Relaxed structures from a DFT study of Al on Sn's site in free-standing monolayer 1T-SnSe2

They can include metastable forms and reference structures, such as a clean host or a free molecule. Learned potentials proposed many of the starting structures, and made any amorphous part.

A slab (AlSe72Sn35, charge +1, net moment 2 μB), relaxed in HSE06:
108
Lattice="22.9362 0 0 -11.4681 19.8634 0 0 0 19" pbc="T T F"
Se 20.905 1.264 7.778
Se 11.545 17.474 7.776
Se 0.719 0.415 7.931
Se 9.519 1.101 7.926
Se 13.367 1.11 7.882
Se 17.2 1.128 7.858
Se 7.607 4.394 7.927
Se 11.451 4.41 7.886
Se 15.288 4.426 7.87
Se 19.126 4.459 7.888
Se -1.889 7.729 7.911
Se 5.711 7.695 7.928
Se 9.544 7.713 7.886
Se 13.378 7.725 7.873
Se 17.207 7.74 7.88
Se -3.809 11.044 7.892
Se 0.02 11.041 7.918
Se 3.827 11.034 7.916
Se 7.642 11.022 7.881
Se 11.476 11.028 7.868
Se 15.305 11.033 7.878
Se 9.574 14.332 7.855
Se 13.424 14.336 7.884
Se -5.72 14.365 7.907
Se -1.897 14.362 7.916
Se 1.925 14.355 7.905
Se 5.749 14.356 7.878
Se 0.001 17.663 7.914
Se 3.838 17.667 7.878
Se 7.685 17.682 7.856
Se 0.087 4.37 8.03
Se 1.917 7.708 7.978
Se -3.835 17.671 7.974
Se -7.642 17.758 8.027
Se 5.618 1.062 8.058
Se 3.727 4.338 8.06
Sn 15.314 0.015 9.434
Sn 19.154 0.031 9.396
Sn 13.383 3.317 9.441
Sn 17.196 3.325 9.43
Sn 11.471 6.624 9.441
Sn 15.288 6.628 9.438
Sn -5.735 9.933 9.447
Sn 9.563 9.933 9.439
Sn 13.383 9.928 9.437
Sn 11.476 13.232 9.426
Sn 7.668 13.256 9.432
Sn 5.766 16.573 9.428
Sn 9.603 16.573 9.392
Sn 11.495 0.005 9.469
Sn 5.74 3.315 9.53
Sn 9.563 3.316 9.472
Sn 20.987 3.318 9.471
Sn 7.652 6.626 9.473
Sn 19.097 6.639 9.458
Sn -0.03 6.68 9.529
Sn 3.84 6.666 9.545
Sn -1.908 9.954 9.467
Sn 1.924 9.963 9.502
Sn 5.751 9.954 9.47
Sn -3.803 13.236 9.465
Sn 15.297 13.221 9.454
Sn 0.021 13.256 9.477
Sn 3.847 13.265 9.463
Sn -5.7 16.5 9.525
Sn -1.88 16.55 9.499
Sn 13.365 16.518 9.468
Sn 1.942 16.565 9.462
Sn -3.776 19.858 9.542
Sn 1.861 3.518 9.803
Sn -7.493 19.718 9.801
Al 0.123 0.072 10.187
Se 11.472 2.212 11.022
Se 15.296 2.218 11
Se 19.1 2.214 11.011
Se -1.921 5.521 11.044
Se 9.555 5.517 11.024
Se 13.376 5.52 11.003
Se 17.192 5.519 11.009
Se -3.82 8.837 11.019
Se 7.652 8.831 11.023
Se 11.467 8.826 11.002
Se 15.289 8.829 11.007
Se -5.727 12.14 11.016
Se -1.899 12.148 11.035
Se 9.568 12.14 10.997
Se 13.375 12.132 11.006
Se 1.935 12.167 11.045
Se 5.767 12.171 11.018
Se -7.648 15.442 11.039
Se 11.466 15.436 11.008
Se 0.035 15.459 11.044
Se 3.863 15.474 11.015
Se 7.698 15.492 10.975
Se 1.953 18.774 11.018
Se 5.796 18.786 10.977
Se 9.626 18.8 10.978
Se 3.745 2.163 11.108
Se 7.642 2.206 11.078
Se 5.731 5.516 11.08
Se -0.007 8.871 11.068
Se 3.848 8.873 11.071
Se -3.791 15.425 11.064
Se -1.861 18.76 11.068
Se -0.036 2.268 11.191
Se 1.914 5.666 11.224
Se -9.522 18.698 11.191
Se -5.605 18.69 11.221

A slab (AlSe72Sn35, charge +1), relaxed in HSE06:
108
Lattice="22.9362 0 0 -11.4681 19.8634 0 0 0 19" pbc="T T F"
Se 0.448 0.021 7.622
Se 2.451 1.178 7.789
Se 20.533 1.2 7.758
Se 0.02 4.355 7.891
Se 19.015 4.468 7.927
Se 17.001 1.091 7.999
Se 3.926 4.43 8.006
Se 15.229 4.432 8.041
Se -1.92 7.727 7.969
Se 1.932 7.712 8.002
Se 17.154 7.766 8.018
Se 5.872 1.088 8.11
Se 9.576 1.104 8.135
Se 13.297 1.111 8.097
Se 7.683 4.421 8.096
Se 11.453 4.427 8.1
Se 5.762 7.743 8.057
Se 9.561 7.751 8.08
Se 13.355 7.755 8.064
Se -3.828 11.045 8.065
Se 0.002 11.034 8.054
Se 3.825 11.035 8.075
Se 7.653 11.069 8.076
Se 11.466 11.087 8.072
Se 15.276 11.082 8.073
Se -1.912 14.345 8.114
Se 1.902 14.337 8.099
Se 5.721 14.34 8.113
Se 9.565 14.449 8.121
Se 3.766 17.649 8.074
Se 7.626 17.586 8.065
Se -3.794 17.66 8.146
Se -0.015 17.661 8.125
Se -5.723 14.356 8.151
Se 13.39 14.465 8.156
Se -7.626 17.594 8.174
Sn 20.952 3.243 9.354
Sn 18.997 0.069 9.482
Sn 1.947 3.325 9.481
Sn -0.016 6.571 9.49
Sn 19.095 6.599 9.53
Sn 15.221 0.034 9.641
Sn 5.782 3.329 9.649
Sn 17.161 3.323 9.556
Sn 3.833 6.616 9.588
Sn 7.656 6.636 9.647
Sn 11.466 6.64 9.649
Sn 15.279 6.632 9.608
Sn -1.905 9.891 9.588
Sn 1.898 9.896 9.606
Sn 5.721 9.92 9.636
Sn 9.557 9.948 9.637
Sn 13.378 9.942 9.63
Sn 17.21 9.911 9.616
Sn 11.473 13.262 9.64
Sn 5.639 16.568 9.632
Sn 3.966 0.006 9.684
Sn 7.717 0.021 9.724
Sn 11.466 0.02 9.703
Sn 9.575 3.33 9.692
Sn 13.364 3.33 9.658
Sn -7.602 13.204 9.688
Sn -3.791 13.209 9.676
Sn 0.001 13.213 9.654
Sn 3.792 13.22 9.664
Sn 7.599 13.213 9.668
Sn -5.636 16.544 9.719
Sn -1.881 16.539 9.696
Sn 1.886 16.545 9.664
Sn 9.304 16.474 9.804
Sn -9.311 16.47 9.887
Al 0.042 0.01 9.965
Se -0.001 2.172 10.953
Se -1.901 5.414 11.009
Se 9.611 18.81 10.987
Se 19.097 2.234 11.081
Se 1.889 5.469 11.081
Se 17.195 5.52 11.134
Se -3.809 8.772 11.14
Se -0.008 8.753 11.126
Se -9.574 18.811 11.127
Se 3.832 2.241 11.158
Se 15.288 2.242 11.197
Se 5.73 5.54 11.193
Se 9.558 5.559 11.229
Se 13.378 5.554 11.203
Se 3.805 8.799 11.176
Se 15.288 8.846 11.182
Se 7.646 8.859 11.202
Se 11.466 8.876 11.202
Se -5.71 12.095 11.23
Se -1.896 12.081 11.208
Se 1.9 12.094 11.209
Se 5.712 12.117 11.226
Se 9.556 12.189 11.204
Se 13.374 12.175 11.212
Se 0.011 15.419 11.244
Se 3.8 15.443 11.228
Se 11.457 15.569 11.152
Se 1.923 18.757 11.24
Se 5.764 18.78 11.15
Se 7.659 2.238 11.264
Se 11.475 2.235 11.26
Se -3.779 15.418 11.273
Se 7.531 15.415 11.317
Se -1.887 18.748 11.281
Se -5.702 18.751 11.284
Se -7.53 15.386 11.378

A slab (AlSe72Sn35, net moment 1 μB), relaxed in HSE06:
108
Lattice="22.9362 0 0 -11.4681 19.8634 0 0 0 19" pbc="T T F"
Se 1.643 0.432 7.713
Se 11.925 18.233 7.713
Se 5.678 1.074 7.889
Se 9.54 1.1 7.907
Se 13.4 1.094 7.944
Se 7.621 4.411 7.905
Se 11.46 4.417 7.913
Se 9.551 7.723 7.914
Se 13.378 7.731 7.919
Se 11.465 11.063 7.908
Se 15.285 11.052 7.919
Se -5.689 14.313 7.928
Se 13.375 14.401 7.893
Se -7.458 17.551 7.862
Se -3.776 17.633 7.922
Se 0.042 17.648 7.938
Se 17.23 1.095 8.012
Se 3.689 4.372 8.047
Se 15.319 4.405 7.96
Se 19.135 4.402 8.021
Se -1.902 7.696 7.999
Se 1.903 7.691 8.038
Se 5.702 7.719 7.955
Se 17.22 7.708 7.96
Se -3.792 11.007 7.953
Se 0.004 11.022 7.989
Se 3.825 11.035 7.989
Se 7.63 11.065 7.951
Se -1.885 14.324 7.955
Se 1.926 14.342 7.979
Se 5.756 14.358 8.024
Se 9.534 14.478 8.041
Se 3.851 17.664 7.979
Se 21.1 1.061 8.111
Se 0.074 4.354 8.103
Se 7.745 17.631 8.089
Sn -9.452 16.625 9.425
Sn -7.657 19.738 9.423
Sn 11.469 0.003 9.492
Sn 15.298 0.014 9.542
Sn 5.715 3.284 9.463
Sn 9.546 3.307 9.46
Sn 13.375 3.314 9.498
Sn 7.644 6.613 9.485
Sn 11.465 6.623 9.47
Sn 15.285 6.623 9.507
Sn -1.917 9.928 9.546
Sn 5.732 9.932 9.526
Sn 9.562 9.935 9.484
Sn 13.377 9.942 9.469
Sn 17.2 9.929 9.509
Sn -3.806 13.218 9.513
Sn 0.004 13.24 9.535
Sn -7.631 13.255 9.469
Sn 11.481 13.27 9.463
Sn -5.662 16.512 9.51
Sn -1.882 16.551 9.506
Sn 1.912 16.559 9.528
Sn -3.826 19.844 9.461
Sn 19.151 0.023 9.607
Sn 17.204 3.31 9.562
Sn 21.024 3.267 9.617
Sn -0.035 6.649 9.613
Sn 3.838 6.648 9.571
Sn 19.104 6.608 9.561
Sn 1.907 9.938 9.573
Sn 3.814 13.241 9.564
Sn 7.629 13.215 9.562
Sn 5.692 16.568 9.593
Al 22.877 0.032 9.65
Sn 1.874 3.513 9.861
Sn 9.361 16.482 9.852
Se 3.77 2.095 11.002
Se 7.628 2.188 11.018
Se 11.437 2.213 11.045
Se 9.551 5.507 11.033
Se 11.474 8.835 11.036
Se 13.38 12.166 11.024
Se -7.64 15.446 11.037
Se 11.529 15.543 10.998
Se -9.595 18.785 10.992
Se -5.73 18.759 11.033
Se 0.047 2.08 11.117
Se 15.276 2.213 11.099
Se 5.726 5.495 11.068
Se 13.352 5.533 11.055
Se 17.182 5.524 11.109
Se -3.827 8.824 11.099
Se 3.848 8.837 11.125
Se 7.643 8.825 11.057
Se 15.262 8.845 11.057
Se -0.025 8.854 11.147
Se -5.749 12.147 11.063
Se -1.909 12.138 11.098
Se 5.734 12.117 11.118
Se 1.899 12.154 11.126
Se 9.574 12.165 11.065
Se -3.806 15.438 11.082
Se 0.008 15.45 11.09
Se 3.784 15.453 11.13
Se -1.92 18.776 11.051
Se 1.912 18.766 11.08
Se 5.734 18.772 11.137
Se 9.681 18.78 11.111
Se 19.086 2.215 11.183
Se -1.92 5.516 11.156
Se 1.923 5.646 11.287
Se 7.538 15.372 11.274

A slab (AlSe72Sn35, charge -1), relaxed in HSE06:
108
Lattice="22.9362 0 0 -11.4681 19.8634 0 0 0 19" pbc="T T F"
Se 5.715 1.095 7.937
Se 9.553 1.096 7.94
Se 13.385 1.097 7.948
Se -0.003 4.414 7.933
Se 3.804 4.402 7.938
Se 7.64 4.41 7.931
Se 11.47 4.409 7.936
Se 15.297 4.41 7.945
Se -1.911 7.726 7.946
Se 1.905 7.727 7.941
Se 5.724 7.725 7.935
Se 9.554 7.726 7.929
Se 13.384 7.725 7.935
Se 17.21 7.723 7.946
Se -3.819 11.036 7.947
Se -0.002 11.038 7.949
Se 3.816 11.039 7.943
Se 7.641 11.044 7.934
Se 11.469 11.042 7.93
Se 15.295 11.042 7.939
Se -5.729 14.347 7.937
Se -1.91 14.345 7.948
Se 1.908 14.347 7.949
Se 5.729 14.35 7.941
Se 9.559 14.368 7.938
Se 13.376 14.367 7.937
Se -7.643 17.655 7.923
Se -3.821 17.651 7.938
Se 0.001 17.652 7.948
Se 3.822 17.655 7.947
Se 7.644 17.659 7.933
Se 1.823 1.055 7.972
Se 17.219 1.098 7.952
Se 21.106 1.057 7.979
Se 19.127 4.402 7.952
Se 11.467 17.757 7.972
Al -0.002 0 9.511
Sn 3.741 0.001 9.491
Sn 7.616 -0.001 9.496
Sn 11.466 -0.001 9.505
Sn 15.316 0.001 9.509
Sn 19.189 0.002 9.506
Sn -1.875 3.244 9.505
Sn 1.873 3.246 9.499
Sn 5.71 3.297 9.488
Sn 9.548 3.306 9.492
Sn 13.385 3.307 9.501
Sn 17.223 3.299 9.507
Sn -3.811 6.598 9.508
Sn -0.002 6.596 9.503
Sn 3.809 6.598 9.496
Sn 7.637 6.617 9.487
Sn 11.467 6.622 9.489
Sn 15.297 6.618 9.5
Sn -5.735 9.934 9.503
Sn -1.913 9.925 9.51
Sn 1.909 9.925 9.505
Sn 5.732 9.933 9.496
Sn 9.556 9.941 9.486
Sn 13.379 9.942 9.491
Sn -3.831 13.248 9.506
Sn -0.002 13.243 9.511
Sn 3.828 13.248 9.506
Sn -7.66 13.269 9.494
Sn 7.658 13.266 9.495
Sn 11.467 13.27 9.487
Sn -9.598 16.622 9.492
Sn -5.759 16.568 9.496
Sn -1.921 16.557 9.506
Sn 1.917 16.557 9.511
Sn 5.755 16.567 9.504
Sn 9.593 16.619 9.499
Se 0.003 2.115 11.03
Se 9.554 5.52 11.049
Se 7.647 8.827 11.049
Se 11.465 8.83 11.048
Se -7.665 15.465 11.048
Se -9.631 18.804 11.027
Se -5.757 18.769 11.049
Se 9.638 18.803 11.03
Se 3.825 2.207 11.063
Se 7.641 2.211 11.053
Se 11.464 2.211 11.059
Se 15.289 2.212 11.067
Se 19.112 2.208 11.077
Se -1.907 5.496 11.06
Se 1.908 5.495 11.053
Se 5.736 5.515 11.052
Se 13.374 5.521 11.057
Se 17.197 5.517 11.067
Se -3.826 8.823 11.065
Se 0 8.82 11.065
Se 3.824 8.82 11.057
Se 15.285 8.83 11.058
Se -5.744 12.144 11.059
Se -1.916 12.139 11.067
Se 1.913 12.138 11.066
Se 5.742 12.142 11.056
Se 9.56 12.139 11.051
Se 13.374 12.141 11.052
Se 11.468 15.448 11.062
Se -3.834 15.455 11.06
Se -0.003 15.453 11.068
Se 3.83 15.454 11.065
Se 7.663 15.463 11.053
Se -1.921 18.765 11.06
Se 1.915 18.765 11.066
Se 5.755 18.767 11.061

A slab (AlSe72Sn35, charge +2, net moment 1 μB), relaxed in rev-vdW-DF2:
108
Lattice="23.0873 0 0 -11.5437 19.9942 0 0 0 19" pbc="T T F"
Se 2.189 1.2 7.715
Se 20.898 1.201 7.723
Se 9.622 1.105 7.829
Se 13.475 1.106 7.835
Se 7.698 4.445 7.829
Se 11.549 4.45 7.821
Se 15.398 4.444 7.84
Se 9.625 7.796 7.841
Se 13.471 7.795 7.846
Se -0.001 0.013 7.855
Se 5.759 1.098 7.864
Se 17.336 1.099 7.877
Se 0 4.402 7.917
Se 3.851 4.438 7.864
Se 19.241 4.437 7.875
Se -1.911 7.76 7.895
Se 1.915 7.761 7.891
Se 5.773 7.785 7.857
Se 17.321 7.784 7.866
Se -3.847 11.112 7.899
Se 0.002 11.103 7.894
Se 3.852 11.114 7.896
Se 7.706 11.146 7.89
Se 11.548 11.148 7.881
Se 15.388 11.144 7.893
Se -1.931 14.433 7.896
Se 1.938 14.435 7.897
Se -3.87 17.763 7.886
Se 0.005 17.762 7.857
Se 3.878 17.765 7.894
Se -5.787 14.457 7.958
Se 5.794 14.46 7.961
Se 13.458 14.549 8.006
Se 9.635 14.55 8.008
Se -7.783 17.746 8.02
Se 7.788 17.748 8.029
Sn 11.547 0.01 9.439
Sn 9.633 3.341 9.425
Sn 13.46 3.341 9.432
Sn 7.708 6.669 9.442
Sn 11.547 6.664 9.435
Sn 7.74 0.012 9.461
Sn 15.354 0.012 9.472
Sn -1.951 3.378 9.512
Sn 1.957 3.378 9.504
Sn 5.804 3.353 9.451
Sn 17.29 3.353 9.465
Sn -3.855 6.675 9.488
Sn 0.003 6.678 9.512
Sn 3.861 6.675 9.479
Sn 15.386 6.669 9.452
Sn -5.76 9.983 9.489
Sn -1.917 9.99 9.499
Sn 1.923 9.99 9.496
Sn 5.767 9.983 9.483
Sn 9.624 9.988 9.469
Sn 13.47 9.988 9.472
Sn -3.822 13.313 9.524
Sn 0.003 13.32 9.497
Sn 3.828 13.313 9.524
Sn 11.547 13.306 9.523
Sn -1.899 16.657 9.48
Sn 1.906 16.657 9.484
Sn 3.935 0.017 9.562
Sn 19.158 0.017 9.576
Sn -7.655 13.282 9.555
Sn 7.662 13.282 9.556
Sn -5.692 16.654 9.561
Sn 5.698 16.654 9.568
Sn -9.403 16.555 9.791
Sn 9.41 16.555 9.796
Al 0.002 0.008 10.32
Se 7.707 2.228 11.048
Se 11.545 2.229 11.036
Se 9.626 5.556 11.037
Se 13.464 5.556 11.043
Se 15.384 2.228 11.059
Se 0.005 2.25 11.12
Se 3.869 2.255 11.095
Se 19.226 2.255 11.107
Se -1.925 5.558 11.111
Se 1.934 5.557 11.105
Se 5.791 5.556 11.06
Se 17.302 5.558 11.072
Se -3.844 8.876 11.097
Se 0.004 8.887 11.109
Se 3.852 8.874 11.09
Se 7.705 8.887 11.066
Se 11.546 8.89 11.062
Se 15.387 8.889 11.072
Se -5.745 12.189 11.131
Se -1.909 12.207 11.112
Se 1.916 12.205 11.111
Se 5.751 12.186 11.129
Se 9.624 12.224 11.118
Se 13.469 12.225 11.119
Se -3.796 15.547 11.131
Se 0.002 15.55 11.093
Se 3.802 15.545 11.135
Se 11.548 15.638 11.149
Se -5.732 18.89 11.132
Se -1.91 18.89 11.063
Se 1.913 18.889 11.068
Se 5.737 18.888 11.143
Se -9.592 18.911 11.183
Se 9.601 18.91 11.19
Se -7.573 15.487 11.281
Se 7.58 15.485 11.285

A slab (AlSe72Sn35, charge +1), relaxed in rev-vdW-DF2:
108
Lattice="23.0873 0 0 -11.5437 19.9942 0 0 0 19" pbc="T T F"
Se 1.644 0.445 7.703
Se 11.98 18.353 7.706
Se 5.709 1.083 7.868
Se 9.603 1.097 7.893
Se 13.475 1.104 7.932
Se 7.666 4.434 7.864
Se 11.544 4.438 7.884
Se 15.409 4.434 7.937
Se 5.741 7.763 7.897
Se 9.611 7.781 7.866
Se 13.473 7.78 7.885
Se 17.324 7.774 7.933
Se -3.827 11.087 7.938
Se 3.834 11.115 7.945
Se 7.69 11.14 7.897
Se 11.537 11.139 7.867
Se 15.394 11.131 7.895
Se -5.72 14.412 7.926
Se 13.459 14.512 7.87
Se -7.51 17.665 7.854
Se -3.796 17.741 7.925
Se 0.029 17.764 7.938
Se 17.341 1.099 7.991
Se 3.718 4.373 7.995
Se 19.263 4.427 7.992
Se -1.912 7.743 7.964
Se 1.904 7.754 7.988
Se 0.006 11.098 7.962
Se -1.907 14.43 7.954
Se 1.935 14.44 7.962
Se 5.78 14.468 7.988
Se 9.615 14.586 7.995
Se 3.882 17.778 7.964
Se 21.235 1.07 8.101
Se 0.057 4.373 8.06
Se 7.784 17.757 8.059
Sn -9.525 16.738 9.446
Sn -7.712 19.875 9.443
Sn 11.541 0.003 9.523
Sn 5.755 3.305 9.462
Sn 9.609 3.329 9.47
Sn 13.461 3.337 9.515
Sn 7.693 6.657 9.468
Sn 11.538 6.668 9.469
Sn 15.384 6.669 9.516
Sn 5.77 9.998 9.506
Sn 9.625 10.003 9.468
Sn 13.464 10.009 9.472
Sn 17.31 9.999 9.524
Sn -7.684 13.348 9.492
Sn -3.832 13.307 9.549
Sn 11.558 13.359 9.464
Sn -1.896 16.659 9.549
Sn -3.855 19.975 9.491
Sn 15.394 0.015 9.564
Sn 19.27 0.025 9.625
Sn 17.314 3.333 9.577
Sn 21.157 3.294 9.626
Sn -0.03 6.688 9.604
Sn 3.857 6.685 9.551
Sn 19.227 6.656 9.565
Sn -1.929 9.993 9.557
Sn 1.921 10.003 9.569
Sn 0.004 13.327 9.56
Sn 3.841 13.329 9.569
Sn 7.682 13.31 9.551
Sn -5.703 16.623 9.55
Sn 1.925 16.668 9.557
Sn 5.736 16.676 9.604
Al 23.014 0.043 9.675
Sn 1.885 3.51 9.843
Sn 9.446 16.606 9.842
Se 3.811 2.115 11.05
Se -9.68 18.921 11.041
Se 7.67 2.216 11.069
Se 11.518 2.234 11.101
Se 5.767 5.525 11.088
Se 9.604 5.554 11.068
Se 13.441 5.569 11.1
Se -3.859 8.885 11.146
Se 3.87 8.893 11.144
Se 7.701 8.883 11.073
Se 11.535 8.9 11.069
Se 15.368 8.903 11.102
Se -5.787 12.221 11.124
Se 5.776 12.195 11.144
Se 9.641 12.237 11.089
Se 13.459 12.245 11.071
Se -7.716 15.56 11.102
Se 11.617 15.638 11.052
Se -5.787 18.898 11.1
Se -1.932 18.895 11.123
Se 1.92 18.893 11.146
Se 0.032 2.097 11.162
Se 15.368 2.236 11.154
Se 19.219 2.232 11.234
Se -1.923 5.547 11.191
Se 17.291 5.567 11.155
Se -0.01 8.905 11.181
Se -1.921 12.214 11.16
Se 1.926 12.217 11.17
Se -3.827 15.54 11.159
Se 3.827 15.55 11.181
Se 0.006 15.551 11.161
Se 5.779 18.886 11.191
Se 9.744 18.918 11.16
Se 1.932 5.673 11.297
Se 7.597 15.484 11.296

A slab (AlSe72Sn35, net moment 1 μB), relaxed in rev-vdW-DF2:
108
Lattice="23.0873 0 0 -11.5437 19.9942 0 0 0 19" pbc="T T F"
Se 5.748 1.101 7.85
Se -7.705 17.77 7.844
Se 1.81 1.055 7.916
Se 9.626 1.107 7.871
Se 13.489 1.11 7.914
Se 17.349 1.106 7.95
Se -0.023 4.427 7.897
Se 3.812 4.425 7.868
Se 7.699 4.441 7.856
Se 11.56 4.44 7.893
Se 15.407 4.436 7.929
Se 19.255 4.417 7.942
Se -1.929 7.758 7.9
Se 1.908 7.765 7.875
Se 5.762 7.774 7.865
Se 9.63 7.776 7.874
Se 13.481 7.771 7.902
Se 17.323 7.761 7.916
Se -3.851 11.096 7.881
Se -0.001 11.1 7.873
Se 3.849 11.112 7.872
Se 7.698 11.124 7.879
Se 11.55 11.113 7.881
Se 15.393 11.107 7.889
Se -5.775 14.436 7.858
Se -1.921 14.439 7.863
Se 1.935 14.447 7.879
Se 5.78 14.463 7.896
Se 9.622 14.483 7.9
Se 13.458 14.462 7.876
Se -3.846 17.769 7.851
Se 0.012 17.777 7.88
Se 3.868 17.783 7.913
Se 7.705 17.796 7.92
Se 11.532 17.897 7.936
Se 21.254 1.054 7.977
Sn 7.669 -0.002 9.448
Sn 5.75 3.321 9.432
Sn -5.791 16.673 9.444
Sn -7.768 19.99 9.443
Sn 11.543 0 9.489
Sn 15.417 0.001 9.531
Al 23.081 0.004 9.526
Sn 1.883 3.27 9.486
Sn 9.612 3.329 9.468
Sn 13.474 3.329 9.517
Sn 17.333 3.322 9.542
Sn 21.195 3.272 9.548
Sn -3.836 6.641 9.524
Sn 0.001 6.641 9.499
Sn 3.835 6.644 9.465
Sn 7.689 6.662 9.453
Sn 11.542 6.665 9.49
Sn 15.397 6.66 9.523
Sn -5.773 9.998 9.498
Sn -1.923 9.988 9.478
Sn 1.926 9.988 9.47
Sn 5.773 9.997 9.469
Sn 9.619 10.004 9.469
Sn 13.466 10.006 9.492
Sn -3.855 13.334 9.459
Sn 0.001 13.329 9.46
Sn 3.857 13.332 9.48
Sn -7.709 13.354 9.469
Sn 7.708 13.35 9.49
Sn 11.543 13.353 9.47
Sn -9.652 16.725 9.465
Sn -1.932 16.666 9.46
Sn 1.931 16.666 9.487
Sn 5.793 16.673 9.525
Sn 9.655 16.728 9.522
Sn 19.308 0.003 9.563
Se -9.703 18.939 11.035
Se -5.798 18.888 11.041
Se 0.015 2.114 11.075
Se 3.853 2.209 11.065
Se 7.677 2.219 11.052
Se 11.525 2.221 11.089
Se 15.384 2.223 11.13
Se -1.909 5.545 11.117
Se 1.93 5.532 11.076
Se 5.77 5.538 11.053
Se 9.603 5.551 11.07
Se 13.454 5.558 11.108
Se 17.314 5.559 11.129
Se -3.842 8.892 11.097
Se 0.004 8.888 11.081
Se 3.848 8.877 11.063
Se 7.694 8.88 11.064
Se 11.534 8.892 11.083
Se 15.387 8.897 11.101
Se -5.775 12.236 11.072
Se -1.926 12.225 11.066
Se 1.919 12.217 11.07
Se 5.774 12.216 11.075
Se 9.628 12.22 11.079
Se 13.466 12.232 11.079
Se -0.009 15.548 11.069
Se 3.842 15.544 11.096
Se -7.705 15.575 11.055
Se -3.858 15.557 11.053
Se 7.714 15.555 11.104
Se 11.562 15.554 11.094
Se -1.944 18.883 11.062
Se 1.916 18.878 11.098
Se 5.784 18.881 11.131
Se 9.722 18.932 11.091
Se 19.24 2.227 11.156

A slab (AlSe72Sn35, charge -1), relaxed in rev-vdW-DF2:
108
Lattice="23.0873 0 0 -11.5437 19.9942 0 0 0 19" pbc="T T F"
Se 1.827 1.056 7.941
Se 5.749 1.103 7.909
Se 9.612 1.107 7.908
Se 13.473 1.108 7.907
Se 17.338 1.104 7.908
Se 21.259 1.056 7.943
Se -0.001 4.441 7.895
Se 3.83 4.427 7.909
Se 7.689 4.439 7.906
Se 11.544 4.441 7.906
Se 15.398 4.44 7.906
Se 19.257 4.427 7.909
Se -1.921 7.775 7.903
Se 1.921 7.774 7.902
Se 5.765 7.771 7.905
Se 9.618 7.776 7.904
Se 13.47 7.776 7.905
Se 17.322 7.772 7.907
Se -3.847 11.109 7.906
Se 0 11.108 7.905
Se 3.846 11.108 7.903
Se 7.696 11.115 7.903
Se 11.544 11.115 7.903
Se 15.392 11.116 7.906
Se -5.771 14.444 7.903
Se -1.924 14.44 7.906
Se 1.923 14.44 7.904
Se 5.771 14.443 7.899
Se 9.626 14.465 7.905
Se 13.463 14.464 7.906
Se -7.697 17.774 7.894
Se -3.849 17.771 7.904
Se 0 17.771 7.906
Se 3.849 17.771 7.902
Se 7.697 17.774 7.892
Se 11.544 17.885 7.94
Al 0.001 -0.001 9.501
Sn 3.767 0.001 9.5
Sn 7.667 0 9.503
Sn 11.543 0 9.503
Sn 15.42 0.001 9.5
Sn 19.319 0.001 9.501
Sn -1.884 3.263 9.503
Sn 1.884 3.264 9.501
Sn 5.748 3.318 9.501
Sn 9.612 3.328 9.502
Sn 13.475 3.329 9.502
Sn 17.338 3.32 9.5
Sn -3.833 6.64 9.501
Sn 0 6.638 9.501
Sn 3.834 6.64 9.502
Sn 7.689 6.66 9.5
Sn 11.544 6.665 9.501
Sn 15.399 6.66 9.501
Sn -5.772 9.997 9.502
Sn -1.924 9.989 9.502
Sn 1.923 9.989 9.501
Sn 5.772 9.997 9.499
Sn 9.62 10.006 9.498
Sn 13.467 10.006 9.5
Sn -3.855 13.334 9.503
Sn 0 13.33 9.502
Sn 3.855 13.334 9.5
Sn -7.71 13.355 9.5
Sn 7.71 13.355 9.497
Sn 11.543 13.356 9.498
Sn -9.66 16.73 9.498
Sn -5.795 16.676 9.501
Sn -1.932 16.666 9.503
Sn 1.932 16.666 9.502
Sn 5.795 16.676 9.498
Sn 9.659 16.732 9.498
Se 0.001 2.11 11.06
Se 3.846 2.22 11.107
Se 7.693 2.224 11.101
Se 11.544 2.223 11.099
Se 15.395 2.224 11.1
Se 19.24 2.221 11.108
Se -1.918 5.531 11.094
Se 1.918 5.53 11.094
Se 5.772 5.551 11.099
Se 9.62 5.555 11.099
Se 13.467 5.554 11.099
Se 17.315 5.551 11.1
Se -3.848 8.878 11.097
Se 0 8.878 11.097
Se 3.848 8.879 11.095
Se 7.697 8.886 11.096
Se 11.543 8.887 11.097
Se 15.39 8.886 11.098
Se -5.779 12.223 11.097
Se -1.926 12.218 11.098
Se 1.927 12.218 11.097
Se 5.779 12.223 11.093
Se 9.623 12.22 11.096
Se 13.464 12.221 11.098
Se -7.715 15.568 11.092
Se -3.855 15.555 11.098
Se 0 15.553 11.098
Se 3.856 15.555 11.095
Se 7.713 15.567 11.09
Se 11.543 15.554 11.104
Se -9.714 18.938 11.059
Se -5.796 18.89 11.094
Se -1.93 18.887 11.098
Se 1.932 18.887 11.097
Se 5.796 18.89 11.092
Se 9.716 18.938 11.059
